Relaxed point defects in TaCu7P4 (P-43m)

Each is one defect in a periodic cell, named by the atoms that it adds and removes. Nearby atoms may have rearranged, and its site needn't be the most stable one. Unless it was free, the lattice is the bulk crystal's, which may come from another functional.

One P vacancy (Cu28P15Ta4, charge -3), loosely relaxed in r2SCAN:
47
Lattice="5.5432 -5.5432 -5.5432 5.5432 5.5432 -5.5432 5.5432 -5.5432 5.5432" pbc="T T T"
Cu 8.356 -2.728 -8.255
Cu 10.933 -2.725 -8.268
Cu 10.885 -0.083 -8.273
Cu 8.292 -0.031 -8.187
P 12.433 -1.386 -6.998
P 6.971 -1.465 -6.775
P 9.65 -4.119 -6.744
Cu 11.127 -2.776 -5.472
Cu 8.33 0.089 -5.426
Ta 5.774 -5.345 -5.342
Cu 7.71 -3.39 -5.176
P 12.564 -4.157 -4.183
P 9.86 -6.925 -4.13
P 9.743 -1.348 -4.133
P 6.84 1.513 -4.14
Cu 6.012 -3.283 -3.203
Cu 7.775 -5.127 -3.035
Cu 8.416 -8.232 -2.757
Cu 11.267 -5.584 -2.784
Cu 11.182 -2.762 -2.781
Cu 2.846 -2.749 -2.768
Cu 8.452 -2.653 -2.769
Cu 5.378 0.141 -2.813
Cu 8.176 0.054 -2.778
Cu 2.774 0.001 -2.666
P 6.805 -1.533 -1.593
P 9.699 -4.174 -1.528
P 9.742 1.339 -1.428
P 4.164 -4.122 -1.339
P 1.397 -1.39 -1.323
Cu 8.328 -5.539 -0.211
Cu 8.425 -0.107 -0.218
Cu 8.321 -8.318 -0.099
Cu 8.281 -2.727 -0.07
Cu 10.959 -2.68 -0.097
Ta 5.678 -0.034 -0.063
Cu 10.937 -8.282 -0.016
Ta 5.595 -5.538 0.019
Ta 11.095 -5.495 -0.043
Cu 5.59 -2.79 0.036
Cu 2.766 -2.745 0.048
Cu 2.866 -0.14 0.14
P 9.652 -6.852 1.31
P 9.661 -1.336 1.297
P 7.037 -4.146 1.354
Cu 5.649 -5.563 2.809
Cu 5.59 -2.825 2.819

One P vacancy (Cu28P15Ta4, charge -1), loosely relaxed in r2SCAN:
47
Lattice="5.5432 -5.5432 -5.5432 5.5432 5.5432 -5.5432 5.5432 -5.5432 5.5432" pbc="T T T"
Cu 8.345 -2.728 -8.297
Cu 11.042 -0.165 -8.26
P 6.919 -1.39 -6.894
P 12.464 -1.396 -6.904
P 9.618 -4.108 -6.806
Cu 8.351 0.051 -5.596
Cu 8.35 2.729 -5.611
Ta 11.159 -5.537 -5.528
Cu 11.075 -2.765 -5.526
Ta 5.734 -5.308 -5.372
Cu 7.829 -3.368 -5.074
P 4.197 -1.379 -4.184
P 9.665 -1.394 -4.188
P 6.909 1.48 -4.18
P 12.479 -4.103 -4.14
Cu 6.014 -3.36 -3.251
Cu 7.954 -5.158 -3.113
Cu 13.852 -5.551 -2.777
Cu 11.104 -5.549 -2.764
Cu 11.089 -2.761 -2.769
Cu 2.803 -2.73 -2.764
Cu 5.471 0.056 -2.755
Cu 8.269 0.058 -2.816
Cu 11.075 -8.331 -2.748
Cu 8.384 -8.237 -2.72
Cu 8.422 -2.628 -2.683
Cu 11.031 -0.044 -2.706
Cu 5.473 2.73 -2.739
P 4.274 -4.116 -1.461
P 9.643 -4.164 -1.447
P 6.891 -1.41 -1.449
P 9.699 1.375 -1.39
P 12.413 -1.345 -1.35
Cu 11.027 -2.704 -0.057
Cu 8.389 -0.049 -0.065
Cu 8.331 -8.326 -0.007
Cu 11.035 -8.259 -0.046
Ta 5.582 -5.539 0.049
Cu 8.331 -5.545 0
Ta 11.087 -5.484 -0.02
Cu 5.554 -2.765 -0.007
Cu 8.315 -2.757 0.007
Cu 2.842 -0.169 -0.035
P 9.741 -1.338 1.316
P 6.951 -4.099 1.393
P 4.203 -1.388 1.375
Cu 8.31 -5.553 2.763

One Ta vacancy (Cu28P16Ta3, charge -5), loosely relaxed in r2SCAN:
47
Lattice="5.5432 -5.5432 -5.5432 5.5432 5.5432 -5.5432 5.5432 -5.5432 5.5432" pbc="T T T"
Cu 11.082 0.002 -8.442
Cu 8.315 2.762 -8.297
P 9.715 -4.167 -6.906
P 12.453 -1.391 -6.94
Cu 8.266 -2.815 -5.559
Cu 13.905 -2.836 -5.563
Ta 11.117 -5.535 -5.536
Cu 11.084 -2.768 -5.545
Ta 5.57 -0.008 -5.541
Cu 8.323 0.003 -5.545
P 12.472 -4.139 -4.162
P 9.715 -1.376 -4.175
P 6.923 1.419 -4.166
P 15.205 -6.931 -4.131
P 6.975 -4.142 -4.116
Cu 8.3 -5.541 -2.786
Cu 11.086 -5.543 -2.771
Cu 13.871 -5.535 -2.789
Cu 5.51 -2.824 -2.833
Cu 8.313 -2.762 -2.791
Cu 5.542 0.002 -2.774
Cu 8.321 -0.002 -2.766
Cu 2.835 2.735 -2.809
Cu 5.513 2.83 -2.833
Cu 8.378 -8.27 -2.729
Cu 11.048 -2.709 -2.725
P 12.459 -6.949 -1.388
P 4.183 -4.165 -1.376
P 9.729 -4.152 -1.361
P 6.921 -1.395 -1.394
P 9.668 1.383 -1.423
Cu 11.084 -8.448 -0.005
Ta 5.573 -5.529 0.009
Cu 8.325 -5.543 -0.004
Cu 5.54 -2.766 -0.004
Cu 2.718 -2.718 -0.031
Cu 8.362 -2.704 -0.031
Cu 11.082 -2.639 -0.007
Cu 2.653 0.002 -0.005
Cu 8.452 0 -0.005
P 9.722 -6.936 1.347
P 6.92 -4.142 1.383
P 4.16 -1.377 1.353
Cu 8.305 -5.54 2.776
Cu 5.516 -2.83 2.818
Cu 5.542 -5.542 2.898
P 6.969 -6.936 4.104

One Cu vacancy (Cu27P16Ta4, charge -1), relaxed in r2SCAN:
47
Lattice="5.5432 -5.5432 -5.5432 5.5432 5.5432 -5.5432 5.5432 -5.5432 5.5432" pbc="T T T"
Cu 8.333 -2.772 -8.312
Cu 10.989 0.01 -8.315
P 9.659 -4.151 -6.88
P 6.962 -1.408 -6.904
P 12.433 -1.444 -6.949
Ta 5.564 -5.537 -5.533
Cu 11.055 -2.779 -5.524
Cu 8.301 -2.748 -5.486
Ta 5.57 -0.01 -5.536
Cu 8.354 0.044 -5.486
Cu 8.298 -5.492 -5.403
P 12.51 -4.134 -4.2
P 6.889 1.446 -4.15
P 9.742 -6.918 -4.114
P 6.856 -4.105 -4.121
P 9.739 -1.379 -4.119
Cu 8.203 -5.533 -2.758
Cu 11.198 -5.53 -2.776
Cu 13.87 -5.526 -2.788
Cu 2.869 -2.772 -2.769
Cu 8.306 -2.773 -2.77
Cu 11.123 -2.776 -2.786
Cu 5.442 -0.006 -2.77
Cu 8.195 -0.022 -2.81
Cu 5.444 2.773 -2.777
P 9.741 -4.175 -1.44
P 1.42 -1.415 -1.36
P 6.851 -1.436 -1.439
P 4.154 -4.149 -1.35
Cu 8.302 -0.059 -0.162
Cu 8.353 -5.593 -0.075
Cu 8.309 -2.787 -0.086
Cu 8.364 -8.363 -0.044
Cu 11.054 -8.319 -0.026
Ta 5.574 -5.542 -0.007
Cu 5.521 -2.773 -0.007
Cu 11.047 -2.767 -0.044
Cu 2.819 -2.727 0.03
Ta 5.564 -0.012 -0.011
P 9.696 -6.943 1.339
P 6.972 -4.135 1.342
P 9.657 -1.399 1.329
Cu 5.655 -5.561 2.767
Cu 8.325 -5.56 2.76
Cu 2.789 -2.774 2.774
Cu 5.583 -2.778 2.755
P 4.198 -4.18 4.094

One interstitial P atom (Cu28P17Ta4, charge +1), loosely relaxed in r2SCAN:
49
Lattice="5.5432 -5.5432 -5.5432 5.5432 5.5432 -5.5432 5.5432 -5.5432 5.5432" pbc="T T T"
Cu 10.783 -0.324 -8.223
P 12.458 -1.472 -7.004
P 9.731 -4.153 -6.874
P 6.961 -1.428 -6.911
P 9.602 1.295 -6.86
P 6.952 4.057 -6.869
Cu 8.819 -2.249 -5.876
Cu 13.868 -2.791 -5.638
Ta 5.576 -0.033 -5.569
Cu 11.181 -2.798 -5.456
Ta 11.111 -0.028 -5.543
Ta 5.622 -5.498 -5.44
Cu 8.339 0.106 -5.315
P 7.579 -3.852 -4.737
P 12.545 -4.188 -4.247
P 6.869 1.452 -4.182
P 9.788 -6.945 -4.055
P 9.856 -1.3 -3.986
P 5.807 -3.837 -3.586
Cu 7.872 -5.323 -2.863
Cu 11.249 -5.578 -2.812
Cu 13.814 -5.592 -2.834
Cu 11.176 -2.854 -2.778
Cu 13.777 -2.805 -2.821
Cu 8.127 -0.028 -2.768
Cu 5.473 0.147 -2.83
Cu 5.485 2.728 -2.823
Cu 8.523 -2.687 -2.707
Cu 2.853 -0.066 -2.604
Cu 5.015 -2.205 -2.212
P 9.753 -4.271 -1.526
P 9.779 1.242 -1.482
P 6.995 -1.495 -1.349
Cu 8.315 -5.564 -0.215
Cu 10.961 -8.321 -0.131
Cu 8.355 -2.938 -0.071
Cu 10.985 -2.782 -0.116
Cu 8.352 -0.003 -0.117
Ta 5.585 -0.072 -0.044
Cu 2.847 -2.795 0.057
Cu 2.814 -0.264 0.056
Cu 5.517 -2.835 0.163
P 9.622 -1.47 1.245
P 9.627 -6.895 1.272
P 7.005 -4.195 1.338
Cu 8.359 -2.83 2.717
Cu 5.82 -5.555 2.826
Cu 2.844 -2.826 2.753
Cu 5.615 -2.835 2.813

One interstitial P atom (Cu28P17Ta4, charge -1), loosely relaxed in r2SCAN:
49
Lattice="5.5432 -5.5432 -5.5432 5.5432 5.5432 -5.5432 5.5432 -5.5432 5.5432" pbc="T T T"
Cu 10.779 -0.204 -8.25
P 9.744 -4.138 -6.91
P 9.618 1.322 -6.872
Cu 8.624 -2.45 -5.734
Cu 13.705 -2.711 -5.612
Ta 5.557 -5.445 -5.471
Cu 11.153 -2.776 -5.536
Ta 5.624 -0.041 -5.527
Cu 5.579 2.788 -5.514
Cu 8.322 2.753 -5.494
Cu 8.374 0.052 -5.386
P 7.712 -4.066 -4.363
P 12.504 -4.197 -4.237
P 9.86 -1.332 -4.074
P 6.941 1.413 -4.134
P 5.721 -3.741 -3.809
Cu 8.4 -8.299 -2.759
Cu 8.526 -5.55 -2.761
Cu 11.188 -5.556 -2.795
Cu 13.746 -2.867 -2.761
Cu 11.164 -2.818 -2.815
Cu 8.145 -0.138 -2.837
Cu 5.492 0.159 -2.826
Cu 2.819 2.724 -2.808
Cu 5.535 2.779 -2.788
Cu 13.761 -5.617 -2.744
Cu 8.606 -2.689 -2.629
Cu 2.823 -0.041 -2.614
Cu 5.019 -2.208 -2.285
P 6.952 -6.861 -1.563
P 9.634 1.21 -1.537
P 12.439 -7.082 -1.368
P 9.868 -4.149 -1.37
P 6.991 -1.505 -1.382
P 12.455 -1.455 -1.382
Cu 10.683 -8.262 -0.274
Cu 8.362 -5.472 -0.147
Cu 2.784 -0.268 -0.051
Ta 5.572 -0.061 -0.06
Cu 8.306 -0.043 -0.07
Ta 5.597 -5.561 -0.027
Cu 8.334 -2.865 -0.033
Cu 5.596 -2.836 0.087
P 9.577 -6.854 1.278
P 7.01 -4.21 1.338
P 9.641 -1.431 1.267
P 4.268 -1.464 1.394
Cu 5.576 -2.91 2.75
Cu 5.733 -5.524 2.803

One interstitial Ta atom (Cu28P16Ta5, charge +1), loosely relaxed in r2SCAN:
49
Lattice="5.5432 -5.5432 -5.5432 5.5432 5.5432 -5.5432 5.5432 -5.5432 5.5432" pbc="T T T"
P 9.632 -1.332 -9.629
P 12.423 -1.444 -6.907
Cu 8.164 -2.832 -5.799
Cu 11.018 -2.811 -5.845
Cu 8.326 0.013 -5.641
Cu 8.258 2.726 -5.601
Cu 13.833 -5.465 -5.486
Ta 5.556 -0.025 -5.514
Ta 11.104 -0.045 -5.468
Cu 5.559 -2.806 -5.413
Cu 13.756 -2.712 -5.416
P 9.502 -1.458 -4.257
P 6.94 1.412 -4.185
P 6.984 -4.195 -4.143
P 12.37 -4.148 -4.068
P 4.218 -1.404 -4.078
Ta 9.565 -4.026 -3.951
Cu 11.614 -2.106 -3.435
Cu 5.514 2.767 -2.868
Cu 11.177 -5.766 -2.764
Cu 5.53 -5.519 -2.761
Cu 5.744 -0.121 -2.782
Cu 8.303 0.111 -2.776
Cu 2.81 2.708 -2.804
Cu 8.318 2.742 -2.785
Cu 8.12 -5.793 -2.716
Cu 13.801 -5.49 -2.728
Cu 2.884 -2.847 -2.735
Cu 5.598 -2.815 -2.743
Cu 9.271 -2.092 -2.045
P 4.143 1.273 -1.506
P 12.412 -6.994 -1.395
P 9.665 -4.318 -1.437
P 4.209 -4.181 -1.362
P 7.064 -1.467 -1.377
P 9.672 -9.604 -1.284
P 12.339 -1.513 -1.346
Cu 2.745 -0.13 -0.291
Cu 5.584 -2.802 -0.063
Ta 5.585 -0.064 -0.05
Cu 8.356 -5.574 0.022
Cu 10.946 -2.812 0.03
Ta 11.063 -0.029 0.02
Cu 8.349 -2.823 0.142
P 4.057 -1.355 1.332
P 6.871 -4.108 1.405
Cu 8.019 -5.744 2.606
Cu 5.43 -2.768 2.69
Cu 5.382 -5.374 2.82

One interstitial Cu atom (Cu29P16Ta4, charge +1), loosely relaxed in r2SCAN:
49
Lattice="5.5432 -5.5432 -5.5432 5.5432 5.5432 -5.5432 5.5432 -5.5432 5.5432" pbc="T T T"
Cu 8.394 -0.019 -8.341
P 12.422 -1.483 -6.878
Cu 8.281 -2.632 -5.787
Cu 8.322 0.01 -5.728
Ta 5.559 -0.008 -5.552
Cu 8.309 2.769 -5.646
Cu 13.885 -5.579 -5.491
Ta 11.106 -5.549 -5.53
Cu 5.627 -2.777 -5.548
Cu 11.016 -2.81 -5.507
Ta 11.098 -0.015 -5.531
Cu 5.604 2.758 -5.518
P 6.958 -4.18 -4.202
P 9.594 -1.359 -4.21
P 7.002 1.371 -4.215
P 12.505 -4.176 -4.149
P 4.199 -1.414 -4.143
P 4.215 4.123 -4.14
Cu 9.242 -4.03 -4.03
Cu 5.65 -5.558 -2.781
Cu 10.965 -5.519 -2.788
Cu 2.8 -2.79 -2.793
Cu 5.594 -2.817 -2.829
Cu 11.112 -2.788 -2.847
Cu 5.633 -0.012 -2.78
Cu 10.981 0.003 -2.777
Cu 5.578 2.719 -2.825
Cu 8.303 0.116 -2.678
Cu 8.363 -5.742 -2.504
Cu 8.594 -2.385 -2.394
P 12.39 -6.919 -1.504
P 12.41 -1.432 -1.458
P 4.187 1.371 -1.456
P 4.212 -4.139 -1.42
P 6.887 -1.419 -1.353
P 9.717 -9.655 -1.345
P 9.666 -4.121 -1.306
Cu 2.783 -0.103 -0.208
Cu 8.333 -8.308 0.017
Cu 5.533 -2.78 0.001
Ta 11.103 -0.02 -0.021
Cu 8.321 -5.554 0.097
Cu 8.282 -2.756 0.1
P 4.088 -1.412 1.32
P 6.884 -4.152 1.419
Cu 8.289 -5.571 2.735
Cu 5.466 -2.757 2.706
Cu 8.339 -2.787 2.743
Cu 2.784 -2.782 2.778

P in place of one Ta atom (Cu28P17Ta3, charge -2), loosely relaxed in r2SCAN:
48
Lattice="5.5432 -5.5432 -5.5432 5.5432 5.5432 -5.5432 5.5432 -5.5432 5.5432" pbc="T T T"
Cu 11.038 -2.715 -8.365
Cu 11.082 -0.007 -8.411
Cu 8.377 2.699 -8.367
P 12.468 -1.412 -6.938
P 9.692 1.357 -6.926
Cu 13.87 -2.87 -5.562
Cu 8.271 -2.846 -5.564
Cu 11.068 -2.785 -5.559
Ta 5.56 -0.011 -5.541
Cu 8.317 -0.008 -5.548
Cu 5.544 2.886 -5.541
P 5.531 5.531 -5.531
P 9.689 -1.394 -4.189
P 6.913 1.413 -4.169
P 15.142 -6.943 -4.083
P 12.444 -4.151 -4.147
P 7.025 -4.136 -4.06
Cu 8.281 -8.256 -2.814
Cu 11.075 -5.551 -2.766
Cu 5.51 -2.845 -2.813
Cu 5.534 -0.007 -2.777
Cu 8.266 -0.021 -2.807
Cu 13.788 -5.569 -2.745
Cu 8.345 -5.528 -2.723
Cu 8.382 -2.712 -2.713
Cu 11.063 -2.705 -2.747
Cu 11.082 -0.013 -2.73
Cu 2.738 2.694 -2.727
P 9.609 1.375 -1.474
P 12.441 -6.981 -1.381
P 9.728 -4.131 -1.351
P 6.893 -1.407 -1.405
P 4.157 1.363 -1.395
Cu 11.086 -8.447 -0.009
Ta 5.566 -5.559 -0.005
Cu 8.324 -5.55 -0.007
Cu 5.519 -2.784 -0.01
Cu 2.722 -2.72 -0.034
Cu 8.328 -2.697 -0.008
Cu 2.674 -0.007 -0.004
Ta 5.545 -0.016 0.001
Cu 8.345 -0.011 -0.011
P 9.716 -6.976 1.341
P 6.934 -4.149 1.367
P 4.149 -1.398 1.382
Cu 8.338 -5.574 2.705
Cu 5.512 -2.868 2.796
P 7.013 -6.957 4.049

P in place of one Ta atom (Cu28P17Ta3, charge -4), loosely relaxed in r2SCAN:
48
Lattice="5.5432 -5.5432 -5.5432 5.5432 5.5432 -5.5432 5.5432 -5.5432 5.5432" pbc="T T T"
Cu 11.022 0.037 -8.381
Cu 8.263 -2.73 -8.238
P 9.687 -4.149 -6.872
P 15.103 -4.129 -6.939
P 12.387 -1.411 -6.925
P 9.651 1.324 -6.846
Cu 13.906 -5.498 -5.489
Cu 8.198 -2.892 -5.546
Cu 11.026 -2.797 -5.5
Cu 13.801 -2.827 -5.49
Cu 8.255 -0.061 -5.485
Ta 5.488 0.011 -5.487
Ta 11.069 -0.026 -5.499
Cu 8.207 -5.523 -5.444
P 6.92 1.446 -4.189
P 12.362 -4.196 -4.101
P 9.673 -1.402 -4.129
P 15.093 -6.886 -4.028
P 6.935 -4.121 -4.016
Cu 5.464 2.808 -2.855
Cu 8.283 -5.528 -2.751
Cu 13.846 -3.111 -2.763
Cu 8.272 -8.26 -2.717
Cu 11.001 -5.621 -2.725
Cu 13.723 -5.628 -2.666
Cu 5.468 -2.818 -2.733
Cu 8.288 -2.737 -2.703
Cu 11.194 -2.57 -2.651
Cu 5.642 -0.012 -2.749
Cu 8.281 0.009 -2.746
Cu 10.998 0.05 -2.691
P 9.728 -4.112 -1.372
P 12.37 -6.982 -1.301
P 6.894 -1.409 -1.346
P 11.631 -0.711 -0.57
Cu 2.612 -2.6 -0.157
Cu 8.278 -5.595 -0.127
Cu 11.048 -8.49 0.036
Cu 5.479 -2.803 0.021
Cu 11.048 -2.759 0.024
Cu 8.364 -2.701 0.032
Ta 5.521 -0.028 0.027
P 9.73 -7.038 1.339
P 6.87 -4.107 1.381
P 4.101 -1.414 1.37
Cu 8.78 -5.144 2.27
Cu 5.494 -2.87 2.848
P 7.585 -6.653 3.474

P in place of one Cu atom (Cu27P17Ta4, charge +2), loosely relaxed in r2SCAN:
48
Lattice="5.5432 -5.5432 -5.5432 5.5432 5.5432 -5.5432 5.5432 -5.5432 5.5432" pbc="T T T"
Cu 8.333 -2.771 -8.313
Cu 11.073 -0.119 -8.314
Cu 8.34 0.014 -8.314
P 9.69 -4.135 -6.907
P 12.482 -1.407 -6.922
Cu 11.077 -2.771 -5.552
Ta 5.547 -5.523 -5.531
Cu 13.859 -5.472 -5.504
Cu 8.285 -2.756 -5.531
Ta 5.585 -0.012 -5.537
Cu 8.341 -0.021 -5.529
P 12.425 -4.147 -4.159
P 9.746 -1.375 -4.176
P 6.942 1.421 -4.173
P 9.682 -6.924 -4.149
P 6.918 -4.09 -4.133
P 4.179 -1.434 -4.141
Cu 8.332 -8.312 -2.768
Cu 8.277 -5.526 -2.788
Cu 11.075 -5.534 -2.774
P 5.513 -2.768 -2.793
Cu 8.482 -2.765 -2.767
Cu 11.068 -2.77 -2.773
Cu 13.705 -2.777 -2.762
Cu 2.795 -0.014 -2.794
Cu 8.278 -0.014 -2.78
Cu 11.078 -0.007 -2.769
Cu 5.534 0.122 -2.775
Cu 5.529 2.774 -2.774
P 12.493 -6.924 -1.421
P 9.745 -4.169 -1.378
P 4.184 -4.108 -1.417
P 6.909 -1.445 -1.424
P 12.425 -1.387 -1.391
P 9.683 1.379 -1.407
Cu 11.077 -8.313 -0.135
Cu 2.775 -0.056 -0.06
Cu 8.325 -8.307 0.014
Ta 5.588 -5.525 -0.002
Cu 8.344 -5.519 -0.027
Cu 2.789 -2.77 -0.031
Cu 8.275 -2.792 -0.039
Cu 11.076 -2.77 -0.005
Ta 5.549 -0.023 -0.006
Cu 5.537 -2.775 0.122
P 9.684 -1.411 1.348
P 6.954 -4.156 1.412
Cu 5.535 -2.772 2.77

Ta in place of one Cu atom (Cu27P16Ta5, charge +2), relaxed in r2SCAN:
48
Lattice="5.5432 -5.5432 -5.5432 5.5432 5.5432 -5.5432 5.5432 -5.5432 5.5432" pbc="T T T"
Cu 8.329 -2.771 -8.312
Cu 11.038 0 -8.322
P 9.726 -4.148 -6.932
P 6.925 4.138 -6.917
Cu 8.292 -2.766 -5.62
Cu 11.129 -2.762 -5.604
Cu 13.85 -2.766 -5.565
Cu 8.331 -0.004 -5.573
Ta 5.56 -5.537 -5.54
Cu 13.862 -5.533 -5.511
Ta 5.564 0.009 -5.535
Cu 5.59 2.759 -5.491
Cu 8.308 2.768 -5.537
P 9.675 -6.906 -4.158
P 6.922 -4.113 -4.173
P 12.477 -4.139 -4.18
P 9.729 -1.43 -4.19
P 4.172 4.143 -4.165
P 6.956 1.366 -4.125
Cu 8.331 -8.314 -2.769
Cu 8.323 -5.606 -2.773
Cu 11.1 -5.55 -2.766
Cu 13.848 -5.543 -2.774
Cu 2.778 -2.771 -2.769
Cu 5.488 -2.771 -2.783
Ta 8.33 -2.773 -2.776
Cu 11.163 -2.775 -2.781
Cu 5.511 -0.007 -2.764
Cu 8.324 0.058 -2.784
Cu 5.544 2.773 -2.777
P 6.947 -6.906 -1.427
P 12.44 -6.946 -1.406
P 4.151 -4.147 -1.366
P 9.731 -4.12 -1.358
P 6.921 -1.436 -1.377
P 9.682 1.36 -1.398
Cu 2.777 -0.008 -0.063
Cu 11.048 -8.324 -0.031
Ta 5.563 -5.554 -0.002
Cu 8.329 -5.545 0.017
Cu 5.503 -2.77 0.025
Ta 5.563 -0.014 0.001
Cu 8.291 -2.786 0.067
P 9.689 -6.942 1.356
P 6.903 -4.141 1.403
Cu 5.561 -5.536 2.765
Cu 8.309 -5.544 2.767
Cu 5.51 -2.769 2.765

Cu in place of one Ta atom (Cu29P16Ta3, charge -4), loosely relaxed in r2SCAN:
48
Lattice="5.5432 -5.5432 -5.5432 5.5432 5.5432 -5.5432 5.5432 -5.5432 5.5432" pbc="T T T"
Cu 11.08 0 -8.42
Cu 8.332 2.735 -8.313
P 9.7 -4.164 -6.907
P 12.448 -1.395 -6.948
Cu 13.888 -2.823 -5.574
Cu 8.268 2.805 -5.578
Ta 11.118 -5.535 -5.539
Cu 8.273 -2.803 -5.526
Cu 11.08 -2.772 -5.549
Ta 5.568 0.014 -5.547
Cu 8.321 0.001 -5.545
P 12.474 -4.15 -4.17
P 9.713 -1.385 -4.164
P 6.918 1.409 -4.166
P 15.197 -6.935 -4.127
P 6.971 -4.147 -4.112
Cu 8.338 -8.267 -2.768
Cu 8.308 -5.539 -2.776
Cu 11.083 -5.548 -2.774
Cu 13.854 -5.546 -2.781
Cu 5.543 -2.803 -2.811
Cu 8.332 -2.748 -2.768
Cu 5.538 0.002 -2.773
Cu 8.312 0 -2.773
Cu 2.795 2.722 -2.77
Cu 5.501 2.816 -2.823
Cu 11.081 -2.74 -2.744
Cu 11.083 -0.003 -2.671
P 12.461 -6.952 -1.387
P 4.175 -4.165 -1.386
P 9.72 -4.153 -1.365
P 6.926 -1.394 -1.385
P 9.661 1.384 -1.426
Cu 11.084 -8.423 -0.003
Ta 5.569 -5.553 0.004
Cu 8.319 -5.547 -0.004
Cu 5.536 -2.773 -0.004
Cu 8.34 -2.734 0.004
Cu 11.084 -2.664 -0.004
Cu 0.002 -0.001 -0.002
Cu 2.671 0 -0.004
Cu 8.421 -0.002 -0.006
P 9.708 -6.946 1.362
P 6.912 -4.15 1.394
P 4.15 -1.388 1.356
Cu 8.307 -5.551 2.769
Cu 5.506 -2.819 2.811
P 6.968 -6.942 4.105
